Relaxed structures from a DFT study of the aqueous cleavage of the Si-O bond of SiF3-OSi(OH)3 (a cluster model of SiO2) by HF with H3O⁺; 3 further explicit waters, its parts already together

They can include metastable forms and fragments. Learned potentials proposed many of the starting structures.

The reactants' complex (4 F, 13 H, 8 O and 2 Si atoms, charge +1, singlet), relaxed in B3LYP-D4 in a continuum of water:
27
pbc="F F F"
O -0.495 1.548 -1.718
Si 0.855 0.684 -1.392
O 1.567 1.108 0.004
O 2.021 0.798 -2.513
O 0.294 -0.846 -1.29
Si -0.206 -2.332 -1.42
F 0.816 -3.37 -0.802
F -1.617 -2.569 -0.747
F -0.375 -2.739 -2.945
F 0.003 -1.894 1.683
O -1.607 0.129 1.73
O 0.038 2.159 1.948
O 2.213 -1.012 1.621
O -2.772 0.598 -0.454
H -0.443 2.505 -1.865
H 1.028 1.559 0.707
H 1.856 0.513 -3.425
H 0.996 -1.534 1.659
H -1.016 -0.678 1.678
H -2.102 0.263 0.817
H -1.003 0.929 1.863
H -0.365 3.026 1.772
H 0.481 2.244 2.809
H 2.84 -1.631 1.211
H 2.154 -0.235 1.013
H -2.059 0.966 -1.025
H -3.103 -0.188 -0.917

The products' complex (4 F, 13 H, 8 O and 2 Si atoms, charge +1, singlet), relaxed in B3LYP-D4 in a continuum of water:
27
pbc="F F F"
O 3.02 1.782 2.025
Si 1.805 0.834 1.522
O 0.395 1.187 2.309
O 2.336 -0.677 1.763
O 1.353 1.07 -0.044
Si -0.121 -2.156 -0.963
F -0.714 -1.948 -2.543
F 0.477 -2.308 0.611
F -0.125 -3.765 -1.15
F 1.25 -1.377 -1.398
O -0.957 1.809 -0.993
O -1.804 -0.099 1.805
O -1.209 0.689 -3.196
O -1.452 -1.355 -0.341
H 2.935 2.747 1.998
H 0.425 1.432 3.249
H 1.766 -1.402 1.43
H -2.126 -1.075 -0.981
H -1.659 1.475 -0.405
H -1.056 1.32 -1.942
H -0.069 1.543 -0.583
H -1.99 -0.715 2.538
H -0.954 0.414 2.032
H -0.576 1.04 -3.845
H -1.005 -0.267 -3.112
H 1.695 0.458 -0.72
H -1.641 -0.656 0.935

An intermediate (4 F, 13 H, 8 O and 2 Si atoms, charge +1, singlet), relaxed in B3LYP-D4 in a continuum of water:
27
pbc="F F F"
O -0.289 -1.076 1.996
Si -1.197 0.252 1.638
O -1.768 0.976 2.972
O -2.511 -0.151 0.728
O -0.258 1.155 0.717
Si 0.493 2.066 -0.414
F 0.512 3.682 -0.27
F 1.186 1.319 -1.694
F -0.943 2.211 -1.355
F 1.981 1.986 0.397
O 0.066 -1.309 -2.178
O 1.278 -1.986 0.086
O 3.259 -0.436 0.257
O -2.169 -0.035 -1.848
H -0.62 -1.74 2.623
H -1.177 1.194 3.709
H -3.258 -0.633 1.117
H -1.798 0.893 -1.851
H 2.116 -1.361 0.153
H 0.113 -1.982 -2.878
H 0.631 -0.571 -2.476
H 0.806 -1.782 -0.78
H 0.661 -1.715 0.834
H 2.898 0.471 0.365
H 3.779 -0.608 1.058
H -2.429 -0.184 -0.879
H -1.361 -0.636 -2.026

An intermediate (4 F, 13 H, 8 O and 2 Si atoms, charge +1, singlet), relaxed in B3LYP-D4 in a continuum of water:
27
pbc="F F F"
O 2.72 1.399 -0.778
Si 1.459 1.107 0.212
O 1.044 2.509 0.929
O 1.836 0.063 1.438
O 0.183 0.415 -0.526
Si 0.032 -0.797 -1.817
F 1.694 -1.049 -1.76
F -0.102 -1.854 -3.105
F -1.571 -0.344 -1.985
F -0.311 -2.029 -0.697
O 0.433 0.613 -3.093
O 0.114 -1.813 1.845
O -2.081 0.872 0.491
O -2.034 -0.563 2.658
H 2.958 0.684 -1.391
H 0.896 3.3 0.39
H 2.561 0.256 2.054
H -0.713 -1.372 2.233
H -0.311 0.888 -3.657
H 1.19 0.453 -3.684
H -1.137 0.705 0.067
H 0.841 -1.1 1.806
H -0.095 -2.01 0.886
H -2.136 0.322 1.347
H -2.732 0.513 -0.141
H -1.928 -0.036 3.469
H -2.808 -1.132 2.81

An intermediate (4 F, 13 H, 8 O and 2 Si atoms, charge +1, singlet), relaxed in B3LYP-D4 in a continuum of water:
27
pbc="F F F"
O 1.698 2.004 0.634
Si 1.497 0.452 1.037
O 0.282 0.37 2.146
O 2.876 -0.203 1.566
O 0.986 -0.234 -0.398
Si 0.674 -2.098 -0.727
F 0.166 -1.636 -2.234
F 1.022 -2.27 0.91
F 0.303 -3.698 -0.921
F 2.261 -2.262 -1.177
O 0.064 1.394 -2.171
O -2.053 1.329 1.523
O -2.176 0.549 -0.871
O -1.116 -1.785 -0.187
H 1.877 2.68 1.304
H 0.198 -0.409 2.721
H 2.914 -1.159 1.73
H -1.292 -1.879 0.765
H -3.031 0.599 -1.331
H 0.369 2.313 -2.084
H 0.198 1.153 -3.102
H -1.149 0.977 1.83
H -2.044 2.301 1.608
H -1.497 0.974 -1.453
H -1.566 -0.94 -0.488
H 0.69 0.4 -1.144
H -2.151 1.079 0.513
